Relaxed structures from a DFT study of N on O's site in amorphous InGaZnO4 of low density (4.75 g/cm³)

They can include metastable forms and reference structures, such as a clean host or a free molecule. Learned potentials proposed many of the starting structures, and made any amorphous part.

A periodic cell (Ga24In24NO95Zn24, charge -1), relaxed in HSE06:
168
Lattice="13.7735 0 0 0 13.7735 0 0 0 13.7735" pbc="T T T"
O 11.751 10.506 0.005
O 8.595 8.359 0.076
Ga 13.218 1.423 0.17
O 3.444 9.618 0.194
O 11.91 0.13 0.252
O 8.618 2.199 0.414
O 2.482 6.982 0.372
O 5.476 2.737 0.538
O 5.671 7.728 0.48
Zn 4.752 0.913 0.565
O 9.894 5.35 0.621
Ga 1.898 10.742 0.569
Ga 2.538 5.162 0.719
In 10.501 8.906 0.745
Zn 6.978 12.656 0.838
O 3.016 0.248 0.88
Ga 7.416 7.174 0.944
Zn 11.982 12.108 0.892
O 6.783 10.805 1.005
O 12.357 4.859 1.381
O 7.238 5.359 1.48
In 3.937 7.787 1.631
O 8.652 13.319 1.805
O 13.364 2.026 1.895
Zn 5.579 4.143 1.876
O 4.001 5.266 1.902
O 5.954 0.273 2.004
Ga 10.9 5.775 2.107
In 7.793 1.357 2.237
O 1.459 4.559 2.158
Ga 13.557 3.831 2.335
O 11.022 7.573 2.342
O 2.275 11.375 2.264
O 9.788 10.113 2.374
Zn 7.64 10.01 2.5
O 7.632 8.034 2.677
O 11.662 12.608 2.703
O 4.773 9.504 2.849
In 2.37 13.594 2.765
Zn 12.689 0.427 3.045
O 7.099 3.128 3.02
Zn 8.089 4.832 3.218
In 9.721 12.102 3.175
Ga 3.672 10.889 3.312
O 10.002 4.994 3.531
O 3.158 7.419 3.492
O 3.679 1.411 3.631
Zn 10.054 8.577 3.583
Ga 5.19 0.331 3.684
In 2.63 5.438 3.67
O 0.663 13.761 3.779
O 4.079 12.614 3.908
O 12.982 4.096 4.042
O 7.995 11.09 4.17
O 9.542 2.161 4.42
O 6.803 0.575 4.516
O 6.982 5.859 4.501
Ga 7.522 7.568 4.466
In 11.078 3.587 4.617
O 3.962 4.155 4.653
In 4.376 8.593 4.726
O 12.141 1.194 4.833
Zn 7.627 2.394 4.857
Ga 3.249 2.503 5.076
O 9.083 8.31 5.133
O 3.287 10.317 5.071
O 9.599 13.031 5.092
Zn 7.622 12.815 5.328
Ga 10.438 0.805 5.393
O 1.444 2.596 5.439
O 1.438 5.757 5.367
O 6.447 8.697 5.587
In 0.344 0.801 5.693
In 5.53 4.969 5.72
Zn 3.214 11.992 5.946
In 0.214 4.227 5.979
In 8.186 10.029 6.022
O 6.694 3.336 6.107
O 4.411 7.05 6.06
O 1.879 13.363 6.426
O 4.048 1.708 6.51
O 11.933 3.877 6.489
Zn 2.666 6.458 6.637
O 7.159 11.704 6.86
O 10.292 1.48 7.127
Zn 5.801 2.097 7.229
O 4.262 12.764 7.419
Ga 3.112 0.455 7.495
In 5.848 7.754 7.468
O 6.894 0.543 7.576
O 13.359 1.56 7.559
O 6.071 5.603 7.602
Ga 11.76 2.477 7.694
O 3.504 4.906 7.651
O 9.236 9.995 7.797
Zn 8.712 0.828 8.012
Ga 5.991 12.731 8.015
O 0.65 4.307 8.158
O 7.722 7.496 8.303
O 2.112 7.176 8.396
Zn 0.911 2.29 8.807
O 5.745 3.092 8.926
Ga 2.109 5.255 8.902
Ga 7.405 5.779 8.879
O 4.948 8.893 8.895
O 2.492 1.244 8.991
Ga 4.823 4.682 8.989
In 8.371 11.437 9.016
Zn 9.039 8.576 9.141
O 9.503 13.112 9.115
O 12.598 6.839 9.277
O 11.555 3.241 9.381
O 8.817 4.927 9.495
Zn 3.39 8.152 9.661
N 6.393 12.008 9.682
O 8.448 1.814 9.834
In 13.098 4.831 9.846
In 0.525 7.879 9.783
Zn 9.719 3.355 10.144
O 3.314 4.455 10.135
O 5.947 5.769 10.084
Ga 6.606 2.113 10.172
In 6.018 10.042 10.31
O 5.496 0.684 10.411
O 1.185 5.889 10.53
O 8.249 9.892 10.461
Ga 9.412 0.318 10.614
Zn 3.571 1.125 10.559
O 0.3 2.928 10.588
O 1.976 9.053 10.638
O 9.581 7.537 10.79
Zn 12.419 2.119 10.99
In 11.605 7.406 11.122
O 12.956 9.014 11.067
O 10.994 0.965 11.195
Zn 8.932 5.738 11.273
O 3.619 7.132 11.437
Ga 5.31 12.863 11.471
Ga 2.807 5.412 11.634
O 12.085 5.428 11.552
O 3.404 13.284 11.702
O 6.294 8.576 11.821
O 6.63 2.894 11.877
O 9.638 3.984 12.048
In 5.645 6.585 12.01
Zn 8.317 8.623 11.961
O 5.184 11.068 11.96
O 3.506 2.302 12.09
Zn 1.613 2.79 12.094
O 8.747 0.117 12.293
Ga 4.931 3.276 12.63
In 2.328 8.403 12.586
O 4.442 5.023 12.729
O 7.553 5.994 12.66
Zn 7.279 1.29 12.832
O 0.893 1.153 12.889
Ga 12.917 9.389 12.877
O 12.047 2.59 13.041
O 1.803 4.531 12.951
Ga 2.178 13.533 13.046
O 6.023 13.616 13.127
In 10.32 1.171 13.228
In 11.447 4.572 13.235
O 11.754 7.924 13.187
In 5.565 9.787 13.51
O 1.138 12.134 13.526
In 8.231 4.254 13.658
O 0.793 9.364 13.675
